Relaxed crystal structures

NbPSe (Immm), relaxed in PBE:
{"group": "Immm", "cell": {"a": 3.484, "b": 4.854, "c": 12.526}, "sites": [["Nb", "4i", 0, 0, 0.3843], ["P", "4g", 0, 0.2368, 0], ["Se", "4j", 0.5, 0, 0.2127]]}

NbPS (Immm), relaxed in PBE:
{"group": "Immm", "cell": {"a": 3.466, "b": 4.731, "c": 11.983}, "sites": [["Nb", "4i", 0, 0, 0.3765], ["P", "4g", 0, 0.2378, 0], ["S", "4j", 0.5, 0, 0.2131]]}

ZrPS (Immm), relaxed in PBE:
{"group": "Immm", "cell": {"a": 3.557, "b": 4.922, "c": 12.401}, "sites": [["Zr", "4i", 0, 0, 0.3662], ["P", "4g", 0, 0.2287, 0], ["S", "4j", 0.5, 0, 0.2117]]}

ScS2 (Immm), relaxed in PBE:
{"group": "Immm", "cell": {"a": 3.703, "b": 5.182, "c": 12.209}, "sites": [["Sc", "4i", 0, 0, 0.349], ["S", "4g", 0, 0.2959, 0], ["S", "4j", 0.5, 0, 0.21]]}

ScSeS (Immm), relaxed in PBE:
{"group": "Immm", "cell": {"a": 3.741, "b": 5.16, "c": 12.636}, "sites": [["Sc", "4i", 0, 0, 0.3479], ["Se", "4g", 0, 0.2503, 0], ["S", "4j", 0.5, 0, 0.2146]]}

TiPS (Immm), relaxed in PBE:
{"group": "Immm", "cell": {"a": 3.336, "b": 4.746, "c": 11.717}, "sites": [["Ti", "4i", 0, 0, 0.3684], ["P", "4g", 0, 0.236, 0], ["S", "4j", 0.5, 0, 0.2113]]}

VPS (Immm), relaxed in PBE:
{"group": "Immm", "cell": {"a": 3.287, "b": 4.597, "c": 11.322}, "sites": [["V", "4i", 0, 0, 0.3733], ["P", "4g", 0, 0.2428, 0], ["S", "4j", 0.5, 0, 0.2123]]}

NbSiS (Immm), relaxed in PBE:
{"group": "Immm", "cell": {"a": 3.359, "b": 4.934, "c": 11.991}, "sites": [["Nb", "4i", 0, 0, 0.3648], ["Si", "4g", 0, 0.2392, 0], ["S", "4j", 0.5, 0, 0.2047]]}

TiAsS (Immm), relaxed in PBE:
{"group": "Immm", "cell": {"a": 3.428, "b": 5.009, "c": 11.831}, "sites": [["Ti", "4i", 0, 0, 0.362], ["As", "4g", 0, 0.2425, 0], ["S", "4j", 0.5, 0, 0.2113]]}

TiS2 (Immm), relaxed in PBE:
{"group": "Immm", "cell": {"a": 3.367, "b": 5.011, "c": 11.448}, "sites": [["Ti", "4i", 0, 0, 0.3698], ["S", "4g", 0, 0.2577, 0], ["S", "4j", 0.5, 0, 0.2128]]}
